Relaxed structures from a DFT study of As substituting for Si at the Σ5 (310)[001] symmetric tilt grain boundary in fluorite CoSi2

They can include metastable forms and reference structures, such as a clean host or a free molecule. Learned potentials proposed many of the starting structures, and made any amorphous part.

A periodic cell (AsCo58Si115), relaxed in r2SCAN with the first 30 atoms held:
174
Lattice="10.6311 0 0 0 8.4046 0 0 0 24.8159" pbc="T T T"
Co 2.725 0.786 0.029
Si 3.656 7.072 0.006
Co 8.019 0.847 0.064
Si 0.061 6.964 0.959
Si 1.296 2.67 1.147
Si 9.299 2.707 1.142
Si 6.72 2.503 1.173
Si 3.938 2.69 1.153
Co 5.468 6.508 1.215
Co 7.831 4.404 1.833
Si 4.041 0.046 1.969
Si 6.635 0.032 1.978
Si 9.235 0.237 1.963
Si 1.421 0.259 1.953
Co 2.629 4.325 1.968
Co 8.079 4.057 22.852
Si 1.355 8.123 22.975
Si 9.35 8.109 22.986
Si 1.401 2.174 23.518
Si 9.254 2.189 23.509
Co 5.449 6.568 23.541
Si 6.733 2.352 23.583
Si 3.936 2.537 23.591
Co 0.077 6.292 23.7
Co 10.608 3.738 24.37
Si 6.377 4.64 24.621
Co 4.04 4.792 24.641
Si 8.87 5.306 24.746
Si 1.798 5.151 24.792
Si 7.248 7.15 24.793
Co 5.315 1.776 2.718
Co 10.606 1.854 2.803
Si 1.358 5.995 2.813
Si 9.257 6.001 2.774
Si 3.975 5.97 2.872
Si 6.678 6.008 3.001
Si 6.613 3.484 3.65
Si 9.236 3.533 3.611
Co 2.654 7.719 3.63
Si 1.338 3.511 3.658
Si 3.983 3.474 3.664
Co 8.001 7.728 3.667
Co 10.597 5.195 4.436
Si 1.314 0.989 4.489
Si 3.996 0.985 4.488
Si 6.623 0.98 4.5
Si 9.305 1.007 4.505
Co 5.303 5.15 4.555
Co 2.66 2.649 5.336
Co 7.949 2.668 5.315
Si 1.315 6.868 5.315
Si 3.979 6.867 5.332
Si 9.303 6.877 5.34
Si 6.633 6.879 5.361
Si 1.321 4.361 6.13
Si 9.287 4.356 6.147
Co 10.622 0.149 6.171
Co 5.304 0.152 6.191
Si 3.967 4.323 6.202
Si 6.646 4.339 6.212
Si 1.32 1.828 7.013
Si 9.28 1.836 7.021
Co 2.647 6.03 7.008
Co 7.971 6.047 7.014
Si 3.965 1.819 7.052
Si 6.642 1.829 7.051
Co 0.008 3.533 7.818
Si 1.322 7.711 7.818
Si 9.273 7.743 7.841
Co 5.313 3.516 7.905
Si 3.983 7.696 7.862
Si 6.619 7.7 7.886
Si 9.343 5.249 8.649
Co 2.6 0.947 8.746
Si 1.3 5.234 8.668
Si 3.938 5.172 8.689
Si 6.69 5.173 8.683
Co 7.956 0.974 8.766
Si 1.289 2.684 9.52
Si 3.903 2.702 9.477
Si 9.318 2.667 9.471
Co 10.626 7.026 9.549
Si 6.658 2.748 9.634
Co 5.306 6.792 9.61
Si 3.97 0.093 10.335
Co 8.141 4.386 10.34
Si 6.593 0.095 10.368
Co 2.567 4.365 10.417
Si 1.292 0.281 10.55
Si 9.262 0.273 10.551
Co 5.173 1.84 11.128
Si 1.386 6.222 11.098
Si 9.203 6.238 11.103
Si 6.672 5.88 11.175
Si 3.904 6.062 11.166
Co 10.561 2.078 11.316
Co 0.012 4.672 11.936
Co 6.573 3.62 12.221
Si 4.245 3.768 12.196
Si 1.779 3.162 12.274
Si 8.806 3.302 12.319
Si 3.374 1.256 12.382
Si 6.974 1.337 12.406
Co 7.875 7.613 12.439
Co 2.63 7.547 12.481
As 10.573 1.367 13.443
Si 1.321 5.673 13.543
Si 9.334 5.713 13.545
Co 5.161 1.891 13.617
Si 6.682 5.704 13.555
Si 3.91 5.887 13.581
Co 2.784 3.981 14.237
Co 7.999 4.062 14.364
Si 1.455 8.109 14.401
Si 9.138 8.086 14.384
Si 4.006 8.369 14.386
Si 6.572 8.359 14.374
Co 5.312 6.616 15.13
Co 0.018 6.543 15.2
Si 1.411 2.416 15.258
Si 6.639 2.432 15.283
Si 9.233 2.423 15.281
Si 3.969 2.393 15.412
Co 7.958 0.68 16.047
Si 1.386 4.876 16.029
Co 2.645 0.67 16.085
Si 4.01 4.915 16.059
Si 6.647 4.927 16.072
Si 9.285 4.894 16.069
Co 0.028 3.207 16.855
Si 1.32 7.397 16.918
Si 4.013 7.418 16.92
Si 6.622 7.415 16.907
Si 9.315 7.415 16.904
Co 5.325 3.258 16.973
Si 9.304 1.532 17.736
Co 2.678 5.735 17.728
Co 7.966 5.755 17.749
Si 1.331 1.523 17.759
Si 3.998 1.528 17.785
Si 6.645 1.539 17.756
Si 9.303 4.043 18.544
Si 1.341 4.048 18.563
Si 3.983 4.068 18.631
Si 6.658 4.082 18.621
Co 0.005 8.257 18.58
Co 5.324 8.254 18.615
Co 2.656 2.363 19.435
Co 7.978 2.378 19.432
Si 1.349 6.572 19.429
Si 9.303 6.579 19.427
Si 3.987 6.576 19.467
Si 6.662 6.586 19.471
Si 9.304 0.693 20.233
Co 10.618 4.872 20.222
Si 1.355 0.662 20.256
Si 4.01 0.71 20.305
Si 6.641 0.713 20.287
Co 5.314 4.889 20.332
Si 1.278 3.156 21.069
Si 3.925 3.242 21.114
Si 6.696 3.241 21.119
Si 9.331 3.172 21.088
Co 2.674 7.436 21.177
Co 8.027 7.463 21.164
Si 1.321 5.744 21.853
Si 6.73 5.707 21.901
Si 9.332 5.724 21.917
Co -0.001 1.367 21.963
Co 5.316 1.625 22.038
Si 3.963 5.659 22.057
Co 2.457 4.04 22.778
Si 4.029 8.316 22.785
Si 6.658 8.319 22.755

A periodic cell (AsCo58Si115), relaxed in r2SCAN with the first 30 atoms held:
174
Lattice="10.6311 0 0 0 8.4046 0 0 0 24.8159" pbc="T T T"
Co 2.725 0.786 0.029
Si 3.656 7.072 0.006
Co 8.019 0.847 0.064
Si 0.061 6.964 0.959
Si 1.296 2.67 1.147
Si 9.299 2.707 1.142
Si 6.72 2.503 1.173
Si 3.938 2.69 1.153
Co 5.468 6.508 1.215
Co 7.831 4.404 1.833
Si 4.041 0.046 1.969
Si 6.635 0.032 1.978
Si 9.235 0.237 1.963
Si 1.421 0.259 1.953
Co 2.629 4.325 1.968
Co 8.079 4.057 22.852
Si 1.355 8.123 22.975
Si 9.35 8.109 22.986
Si 1.401 2.174 23.518
Si 9.254 2.189 23.509
Co 5.449 6.568 23.541
Si 6.733 2.352 23.583
Si 3.936 2.537 23.591
Co 0.077 6.292 23.7
Co 10.608 3.738 24.37
Si 6.377 4.64 24.621
Co 4.04 4.792 24.641
Si 8.87 5.306 24.746
Si 1.798 5.151 24.792
Si 7.248 7.15 24.793
Co 5.315 1.775 2.718
Co 10.606 1.853 2.803
Si 1.357 5.994 2.813
Si 9.257 6.001 2.772
Si 3.974 5.969 2.871
Si 6.679 6.008 3.001
Si 6.612 3.483 3.65
Si 9.235 3.532 3.611
Co 2.654 7.717 3.63
Si 1.338 3.51 3.657
Si 3.984 3.473 3.663
Co 8.002 7.726 3.667
Co 10.597 5.194 4.434
Si 1.313 0.986 4.491
Si 3.997 0.982 4.487
Si 6.625 0.978 4.498
Si 9.306 1.005 4.506
Co 5.303 5.149 4.554
Co 2.662 2.648 5.334
Co 7.947 2.667 5.315
Si 1.317 6.865 5.318
Si 3.977 6.862 5.334
Si 9.3 6.872 5.344
Si 6.636 6.875 5.362
Si 1.323 4.361 6.126
Si 9.283 4.356 6.143
Co 5.308 0.148 6.19
Co 10.62 0.142 6.173
Si 3.968 4.324 6.202
Si 6.644 4.337 6.213
Si 1.321 1.822 7.005
Si 3.971 1.821 7.046
Si 9.278 1.83 7.017
Co 2.644 6.025 7.019
Co 7.967 6.041 7.022
Si 6.64 1.829 7.051
Co 0.008 3.529 7.801
Si 1.312 7.708 7.832
Si 3.987 7.686 7.846
Si 9.273 7.739 7.847
Co 5.313 3.522 7.906
Si 6.62 7.698 7.89
Co 2.609 0.943 8.73
Si 1.299 5.22 8.675
Si 3.935 5.17 8.704
Si 6.694 5.168 8.7
Si 9.336 5.23 8.655
Co 7.955 0.974 8.764
Si 1.303 2.683 9.494
Si 3.907 2.704 9.475
Si 9.312 2.672 9.452
Si 6.656 2.743 9.635
Co 5.307 6.796 9.626
Co 10.61 6.994 9.556
Si 4.002 0.117 10.268
Si 6.606 0.102 10.377
Co 2.56 4.34 10.445
Co 8.149 4.369 10.37
Si 1.243 0.279 10.499
Si 9.272 0.285 10.556
Co 5.185 1.856 11.139
Si 1.386 6.218 11.105
Si 9.177 6.252 11.112
Si 6.674 5.875 11.188
Si 3.885 6.075 11.175
Co 10.577 2.108 11.285
Co 10.61 4.694 11.91
Co 6.582 3.629 12.247
Si 4.262 3.85 12.233
As 3.349 1.226 12.384
Si 6.985 1.35 12.418
Si 1.723 3.186 12.368
Si 8.838 3.248 12.377
Co 7.89 7.638 12.439
Co 2.581 7.498 12.528
Si 10.593 1.429 13.358
Si 1.3 5.689 13.544
Si 9.326 5.736 13.55
Co 5.172 1.867 13.638
Si 6.692 5.72 13.568
Si 3.899 5.908 13.603
Co 2.785 4.016 14.252
Co 8.001 4.076 14.372
Si 1.378 8.154 14.404
Si 9.206 8.155 14.364
Si 4.001 8.348 14.447
Si 6.588 8.361 14.38
Co 5.324 6.623 15.142
Si 1.372 2.405 15.183
Si 9.276 2.408 15.215
Co 0.005 6.546 15.218
Si 6.647 2.439 15.282
Si 3.95 2.408 15.417
Co 7.973 0.693 16.042
Si 1.39 4.878 16.026
Co 2.628 0.68 16.086
Si 4.013 4.924 16.069
Si 6.647 4.925 16.078
Si 9.28 4.89 16.071
Co 0.03 3.209 16.845
Si 1.319 7.395 16.917
Si 4.008 7.425 16.928
Si 6.634 7.427 16.909
Si 9.307 7.417 16.904
Co 5.322 3.258 16.974
Si 6.65 1.543 17.75
Si 9.307 1.542 17.73
Co 2.68 5.739 17.734
Si 1.327 1.534 17.758
Si 3.992 1.534 17.782
Co 7.962 5.755 17.753
Si 9.303 4.042 18.538
Si 1.342 4.049 18.554
Si 3.984 4.071 18.635
Si 6.654 4.086 18.624
Co 0.003 8.261 18.579
Co 5.325 8.261 18.612
Co 2.656 2.366 19.436
Co 7.978 2.382 19.43
Si 1.347 6.576 19.428
Si 9.304 6.582 19.424
Si 3.989 6.581 19.47
Si 6.661 6.591 19.472
Si 9.304 0.698 20.227
Co 10.617 4.872 20.216
Si 1.354 0.666 20.252
Si 4.009 0.714 20.305
Si 6.641 0.717 20.286
Co 5.314 4.894 20.336
Si 1.278 3.159 21.069
Si 3.924 3.244 21.114
Si 6.696 3.243 21.119
Si 9.331 3.173 21.087
Co 2.672 7.439 21.177
Co 8.029 7.467 21.163
Si 1.319 5.743 21.85
Si 6.733 5.71 21.901
Si 9.333 5.725 21.915
Co 10.63 1.367 21.962
Co 5.316 1.627 22.037
Si 3.959 5.661 22.059
Co 2.455 4.04 22.779
Si 4.029 8.317 22.785
Si 6.658 8.32 22.754

A periodic cell (AsCo58Si115), relaxed in r2SCAN with the first 30 atoms held:
174
Lattice="10.6311 0 0 0 8.4046 0 0 0 24.8159" pbc="T T T"
Co 2.725 0.786 0.029
Si 3.656 7.072 0.006
Co 8.019 0.847 0.064
Si 0.061 6.964 0.959
Si 1.296 2.67 1.147
Si 9.299 2.707 1.142
Si 6.72 2.503 1.173
Si 3.938 2.69 1.153
Co 5.468 6.508 1.215
Co 7.831 4.404 1.833
Si 4.041 0.046 1.969
Si 6.635 0.032 1.978
Si 9.235 0.237 1.963
Si 1.421 0.259 1.953
Co 2.629 4.325 1.968
Co 8.079 4.057 22.852
Si 1.355 8.123 22.975
Si 9.35 8.109 22.986
Si 1.401 2.174 23.518
Si 9.254 2.189 23.509
Co 5.449 6.568 23.541
Si 6.733 2.352 23.583
Si 3.936 2.537 23.591
Co 0.077 6.292 23.7
Co 10.608 3.738 24.37
Si 6.377 4.64 24.621
Co 4.04 4.792 24.641
Si 8.87 5.306 24.746
Si 1.798 5.151 24.792
Si 7.248 7.15 24.793
Co 5.315 1.775 2.718
Co 10.607 1.853 2.802
Si 1.359 5.994 2.811
Si 9.259 5.999 2.772
Si 3.977 5.967 2.872
Si 6.679 6.007 3.001
Si 6.615 3.481 3.648
Si 9.237 3.531 3.609
Co 2.657 7.715 3.63
Si 1.342 3.508 3.658
Si 3.986 3.471 3.663
Co 8.003 7.724 3.667
Co 10.6 5.191 4.433
Si 1.319 0.986 4.486
Si 4.001 0.978 4.488
Si 6.625 0.975 4.498
Si 9.309 1.001 4.502
Co 5.307 5.145 4.554
Co 2.668 2.645 5.335
Co 7.95 2.663 5.311
Si 1.323 6.859 5.316
Si 3.982 6.859 5.333
Si 9.305 6.87 5.341
Si 6.641 6.869 5.364
Si 1.33 4.36 6.123
Si 9.288 4.352 6.14
Co 5.31 0.141 6.191
Co 10.628 0.141 6.164
Si 3.977 4.316 6.205
Si 6.65 4.334 6.212
Si 1.328 1.816 7.004
Si 3.979 1.813 7.048
Si 6.646 1.819 7.047
Si 9.284 1.824 7.008
Co 2.655 6.02 7.016
Co 7.977 6.035 7.022
Co 0.012 3.529 7.797
Si 1.328 7.704 7.816
Si 9.283 7.732 7.837
Co 5.328 3.511 7.909
Si 3.998 7.68 7.861
Si 6.624 7.686 7.888
Co 2.617 0.934 8.735
Si 1.307 5.221 8.675
Si 3.945 5.161 8.699
Si 6.714 5.154 8.703
Si 9.353 5.238 8.659
Co 7.961 0.958 8.755
Si 9.315 2.648 9.434
Si 1.3 2.666 9.464
Si 3.921 2.686 9.473
Co 0.002 7.023 9.545
Si 6.678 2.732 9.631
Co 5.325 6.777 9.627
Si 3.992 0.092 10.312
Si 6.617 0.086 10.375
Co 2.581 4.336 10.425
Co 8.181 4.346 10.372
Si 1.284 0.269 10.541
Si 9.28 0.264 10.548
Co 5.195 1.845 11.128
Si 1.374 6.197 11.097
Si 9.246 6.206 11.115
Si 6.706 5.858 11.183
Si 3.896 6.062 11.17
Co 10.547 2.086 11.28
Co 0.027 4.674 12.03
Si 4.357 3.82 12.234
As 1.816 3.046 12.294
Co 6.62 3.609 12.251
Si 3.446 1.201 12.372
Si 6.974 1.324 12.416
Si 8.845 3.239 12.4
Co 7.906 7.608 12.438
Co 2.607 7.561 12.466
Si 10.515 1.404 13.37
Co 5.159 1.901 13.622
Si 6.691 5.713 13.566
Si 1.324 5.774 13.577
Si 9.321 5.758 13.574
Si 3.891 5.91 13.586
Co 2.749 4.023 14.26
Co 8.011 4.089 14.386
Si 9.18 8.146 14.384
Si 1.389 8.195 14.371
Si 3.993 8.375 14.405
Si 6.582 8.362 14.383
Co 5.308 6.627 15.127
Si 1.348 2.399 15.229
Si 9.263 2.416 15.239
Co 0.01 6.582 15.234
Si 6.647 2.448 15.282
Si 3.933 2.41 15.402
Si 1.371 4.887 16.035
Co 2.626 0.681 16.082
Co 7.956 0.697 16.053
Si 3.997 4.928 16.058
Si 6.639 4.936 16.078
Si 9.286 4.911 16.083
Co 0.014 3.218 16.867
Si 1.32 7.409 16.929
Si 4.001 7.429 16.919
Si 6.617 7.428 16.905
Si 9.3 7.431 16.918
Co 5.31 3.265 16.96
Si 9.296 1.545 17.739
Co 2.675 5.743 17.733
Si 1.322 1.537 17.76
Si 3.987 1.538 17.776
Si 6.636 1.553 17.753
Co 7.953 5.766 17.755
Si 9.288 4.052 18.549
Si 1.339 4.055 18.562
Si 3.981 4.075 18.631
Si 6.645 4.089 18.618
Co -0.001 8.268 18.59
Co 5.317 8.264 18.61
Co 2.655 2.37 19.435
Co 7.966 2.386 19.434
Si 1.343 6.58 19.431
Si 9.299 6.586 19.428
Si 3.985 6.584 19.467
Si 6.653 6.596 19.474
Si 9.294 0.704 20.234
Co 10.614 4.876 20.221
Si 1.355 0.67 20.256
Si 4.006 0.716 20.306
Si 6.635 0.718 20.286
Co 5.309 4.896 20.334
Si 1.276 3.161 21.07
Si 3.922 3.246 21.113
Si 6.69 3.247 21.121
Si 9.327 3.176 21.088
Co 2.671 7.44 21.177
Co 8.024 7.468 21.164
Si 1.319 5.745 21.851
Si 6.73 5.71 21.901
Si 9.329 5.728 21.918
Co 10.629 1.367 21.963
Co 5.314 1.628 22.038
Si 3.958 5.662 22.059
Co 2.454 4.041 22.779
Si 4.028 8.317 22.785
Si 6.656 8.321 22.756

A periodic cell (AsCo58Si115), relaxed in r2SCAN with the first 30 atoms held:
174
Lattice="10.6311 0 0 0 8.4046 0 0 0 24.8159" pbc="T T T"
Co 2.725 0.786 0.029
Si 3.656 7.072 0.006
Co 8.019 0.847 0.064
Si 0.061 6.964 0.959
Si 1.296 2.67 1.147
Si 9.299 2.707 1.142
Si 6.72 2.503 1.173
Si 3.938 2.69 1.153
Co 5.468 6.508 1.215
Co 7.831 4.404 1.833
Si 4.041 0.046 1.969
Si 6.635 0.032 1.978
Si 9.235 0.237 1.963
Si 1.421 0.259 1.953
Co 2.629 4.325 1.968
Co 8.079 4.057 22.852
Si 1.355 8.123 22.975
Si 9.35 8.109 22.986
Si 1.401 2.174 23.518
Si 9.254 2.189 23.509
Co 5.449 6.568 23.541
Si 6.733 2.352 23.583
Si 3.936 2.537 23.591
Co 0.077 6.292 23.7
Co 10.608 3.738 24.37
Si 6.377 4.64 24.621
Co 4.04 4.792 24.641
Si 8.87 5.306 24.746
Si 1.798 5.151 24.792
Si 7.248 7.15 24.793
Co 5.314 1.775 2.718
Co 10.604 1.853 2.802
Si 1.355 5.993 2.812
Si 9.256 6 2.773
Si 3.973 5.969 2.871
Si 6.676 6.006 3.002
Si 6.61 3.483 3.649
Si 9.232 3.531 3.611
Co 2.651 7.716 3.63
Si 1.336 3.509 3.657
Si 3.981 3.471 3.663
Co 7.998 7.725 3.667
Co 10.594 5.192 4.434
Si 1.31 0.985 4.487
Si 3.993 0.981 4.486
Si 6.618 0.975 4.5
Si 9.302 1.005 4.501
Co 5.299 5.147 4.553
Co 2.658 2.645 5.333
Co 7.942 2.665 5.315
Si 1.313 6.862 5.315
Si 3.972 6.859 5.336
Si 9.297 6.871 5.341
Si 6.63 6.874 5.361
Si 1.319 4.358 6.126
Si 9.279 4.355 6.141
Co 5.297 0.144 6.19
Co 10.616 0.143 6.165
Si 3.961 4.321 6.2
Si 6.636 4.334 6.214
Si 1.316 1.82 7.006
Si 6.628 1.826 7.047
Si 9.272 1.826 7.012
Co 2.64 6.022 7.016
Co 7.963 6.039 7.017
Si 3.959 1.811 7.052
Co 0.004 3.529 7.803
Si 1.313 7.704 7.815
Si 9.268 7.737 7.84
Co 5.297 3.514 7.905
Si 3.977 7.688 7.865
Si 6.607 7.69 7.885
Co 2.593 0.936 8.739
Si 1.291 5.225 8.676
Si 3.918 5.159 8.705
Si 6.68 5.167 8.688
Si 9.337 5.241 8.653
Co 7.941 0.965 8.76
Si 9.303 2.661 9.422
Si 1.288 2.667 9.502
Si 3.892 2.69 9.482
Co 10.621 7.022 9.545
Si 6.638 2.734 9.617
Co 5.289 6.783 9.619
Si 3.951 0.088 10.342
Co 8.127 4.373 10.342
Si 6.583 0.085 10.357
Co 2.542 4.331 10.447
Si 9.268 0.26 10.537
Si 1.275 0.274 10.554
Co 5.172 1.838 11.13
Si 1.356 6.194 11.105
Si 9.213 6.223 11.103
Si 6.668 5.886 11.178
Si 3.88 6.049 11.173
Co 10.562 2.073 11.288
Co 0.001 4.674 12.013
Co 6.535 3.641 12.233
Si 4.225 3.763 12.221
As 8.794 3.197 12.325
Si 3.382 1.25 12.391
Si 6.923 1.283 12.408
Si 1.756 3.087 12.353
Co 7.896 7.611 12.442
Co 2.607 7.551 12.466
Si 0.01 1.387 13.381
Co 5.163 1.895 13.626
Si 1.327 5.711 13.566
Si 6.685 5.711 13.563
Si 9.315 5.808 13.568
Si 3.904 5.902 13.583
Co 2.784 4.011 14.254
Co 8.034 4.077 14.365
Si 1.423 8.157 14.394
Si 9.202 8.173 14.369
Si 4.001 8.372 14.393
Si 6.592 8.352 14.395
Co 5.317 6.622 15.131
Si 1.382 2.408 15.203
Co 0.023 6.568 15.228
Si 6.66 2.442 15.28
Si 9.293 2.394 15.252
Si 3.958 2.406 15.415
Si 1.393 4.883 16.037
Co 2.646 0.682 16.091
Co 7.971 0.69 16.052
Si 4.017 4.924 16.066
Si 6.662 4.928 16.066
Si 9.301 4.899 16.073
Co 0.04 3.213 16.861
Si 1.33 7.408 16.927
Si 4.019 7.427 16.919
Si 6.633 7.421 16.907
Si 9.315 7.424 16.912
Co 5.335 3.264 16.966
Si 9.312 1.544 17.736
Co 2.689 5.745 17.734
Co 7.97 5.757 17.748
Si 1.337 1.532 17.762
Si 4.005 1.539 17.783
Si 6.652 1.547 17.753
Si 9.306 4.046 18.544
Si 1.352 4.054 18.562
Si 3.993 4.073 18.63
Si 6.66 4.089 18.622
Co 0.009 8.266 18.587
Co 5.331 8.261 18.612
Co 2.665 2.369 19.438
Co 7.98 2.385 19.432
Si 1.352 6.578 19.431
Si 9.308 6.584 19.425
Si 3.995 6.584 19.469
Si 6.667 6.591 19.47
Si 9.305 0.7 20.232
Co 10.623 4.874 20.22
Si 1.361 0.669 20.257
Si 4.014 0.713 20.305
Si 6.645 0.718 20.287
Co 5.318 4.895 20.335
Si 1.282 3.158 21.069
Si 3.93 3.247 21.114
Si 6.697 3.244 21.12
Si 9.334 3.176 21.089
Co 2.677 7.439 21.178
Co 8.031 7.467 21.163
Si 1.323 5.746 21.853
Si 6.735 5.711 21.901
Si 9.334 5.725 21.916
Co 0.001 1.367 21.963
Co 5.318 1.627 22.037
Si 3.962 5.66 22.059
Co 2.458 4.04 22.779
Si 4.031 8.319 22.786
Si 6.659 8.319 22.755

A periodic cell (AsCo58Si115), relaxed in r2SCAN with the first 30 atoms held:
174
Lattice="10.6311 0 0 0 8.4046 0 0 0 24.8159" pbc="T T T"
Co 2.725 0.786 0.029
Si 3.656 7.072 0.006
Co 8.019 0.847 0.064
Si 0.061 6.964 0.959
Si 1.296 2.67 1.147
Si 9.299 2.707 1.142
Si 6.72 2.503 1.173
Si 3.938 2.69 1.153
Co 5.468 6.508 1.215
Co 7.831 4.404 1.833
Si 4.041 0.046 1.969
Si 6.635 0.032 1.978
Si 9.235 0.237 1.963
Si 1.421 0.259 1.953
Co 2.629 4.325 1.968
Co 8.079 4.057 22.852
Si 1.355 8.123 22.975
Si 9.35 8.109 22.986
Si 1.401 2.174 23.518
Si 9.254 2.189 23.509
Co 5.449 6.568 23.541
Si 6.733 2.352 23.583
Si 3.936 2.537 23.591
Co 0.077 6.292 23.7
Co 10.608 3.738 24.37
Si 6.377 4.64 24.621
Co 4.04 4.792 24.641
Si 8.87 5.306 24.746
Si 1.798 5.151 24.792
Si 7.248 7.15 24.793
Co 5.314 1.775 2.718
Co 10.605 1.853 2.803
Si 1.355 5.993 2.812
Si 9.256 6 2.773
Si 3.974 5.969 2.872
Si 6.676 6.006 3.002
Si 6.61 3.483 3.648
Si 9.233 3.531 3.611
Co 2.652 7.716 3.63
Si 1.338 3.508 3.658
Si 3.981 3.471 3.664
Co 7.999 7.726 3.668
Co 10.594 5.192 4.434
Si 1.31 0.984 4.491
Si 3.994 0.981 4.487
Si 6.619 0.975 4.501
Si 9.304 1.003 4.505
Co 5.3 5.147 4.556
Co 2.659 2.644 5.336
Co 7.942 2.665 5.312
Si 1.314 6.863 5.316
Si 3.972 6.859 5.336
Si 9.297 6.87 5.343
Si 6.632 6.873 5.365
Si 1.319 4.357 6.126
Si 9.281 4.352 6.142
Co 5.298 0.144 6.192
Co 10.618 0.14 6.172
Si 3.963 4.319 6.203
Si 6.639 4.333 6.214
Si 1.317 1.819 7.01
Si 6.632 1.824 7.046
Si 9.274 1.826 7.011
Co 2.639 6.022 7.014
Co 7.967 6.036 7.021
Si 3.962 1.812 7.053
Co 0.003 3.526 7.804
Si 1.313 7.704 7.826
Si 9.271 7.734 7.847
Co 5.307 3.513 7.909
Si 3.977 7.688 7.864
Si 6.61 7.688 7.887
Co 2.595 0.939 8.745
Si 1.29 5.222 8.672
Si 3.923 5.16 8.697
Si 6.696 5.157 8.695
Si 9.337 5.233 8.659
Co 7.945 0.965 8.751
Si 9.302 2.655 9.436
Si 1.285 2.676 9.508
Si 3.891 2.697 9.477
Si 6.652 2.732 9.629
Co 5.299 6.776 9.611
Co 10.617 7.011 9.56
Si 3.966 0.087 10.336
Si 6.587 0.086 10.364
Co 2.549 4.345 10.436
Co 8.151 4.348 10.366
Si 9.256 0.271 10.543
Si 1.267 0.284 10.556
Co 5.165 1.846 11.124
Si 1.387 6.219 11.096
Si 9.19 6.222 11.106
Si 6.667 5.858 11.173
Si 3.897 6.051 11.168
Co 10.538 2.094 11.294
Co 0.017 4.657 11.915
Co 6.578 3.622 12.245
Si 4.239 3.764 12.205
Si 1.757 3.111 12.317
Si 3.37 1.255 12.373
Si 6.941 1.344 12.399
Si 8.82 3.232 12.383
Co 7.824 7.621 12.362
Co 2.619 7.551 12.468
Si 10.617 1.477 13.381
Si 1.336 5.685 13.534
Co 5.133 1.906 13.618
Si 9.379 5.609 13.553
Si 6.685 5.727 13.554
Si 3.911 5.896 13.58
Co 2.789 3.998 14.246
As 9.206 8.146 14.258
Co 7.977 4.085 14.382
Si 1.444 8.171 14.379
Si 3.982 8.377 14.387
Si 6.519 8.389 14.365
Co 5.31 6.633 15.129
Si 1.381 2.414 15.223
Si 9.277 2.465 15.248
Co 0.03 6.548 15.192
Si 6.639 2.443 15.276
Si 3.957 2.408 15.422
Co 7.982 0.689 16.01
Si 1.391 4.888 16.028
Co 2.64 0.688 16.093
Si 4.014 4.923 16.063
Si 6.64 4.941 16.082
Si 9.289 4.906 16.076
Co 0.036 3.228 16.867
Si 1.324 7.408 16.91
Si 4.014 7.433 16.919
Si 6.634 7.429 16.896
Si 9.324 7.413 16.936
Co 5.331 3.26 16.974
Si 6.665 1.54 17.733
Si 9.312 1.541 17.719
Co 2.683 5.75 17.728
Si 1.334 1.541 17.765
Si 4 1.538 17.787
Co 7.966 5.766 17.752
Si 9.303 4.053 18.548
Si 1.352 4.06 18.566
Si 3.989 4.078 18.63
Si 6.659 4.09 18.622
Co 0.014 8.268 18.584
Co 5.336 8.265 18.605
Co 2.665 2.374 19.44
Co 7.983 2.381 19.421
Si 1.353 6.58 19.429
Si 9.31 6.587 19.43
Si 3.995 6.588 19.465
Si 6.664 6.595 19.472
Si 9.305 0.701 20.228
Co 10.622 4.877 20.223
Si 1.363 0.672 20.257
Si 4.016 0.714 20.301
Si 6.646 0.72 20.283
Co 5.318 4.898 20.333
Si 1.28 3.16 21.07
Si 3.931 3.25 21.116
Si 6.699 3.243 21.114
Si 9.332 3.175 21.085
Co 2.678 7.441 21.176
Co 8.03 7.469 21.163
Si 1.325 5.748 21.853
Si 6.734 5.712 21.902
Si 9.333 5.726 21.919
Co -0.001 1.367 21.962
Co 5.319 1.628 22.036
Si 3.962 5.662 22.058
Co 2.457 4.041 22.78
Si 4.031 8.319 22.786
Si 6.659 8.32 22.754
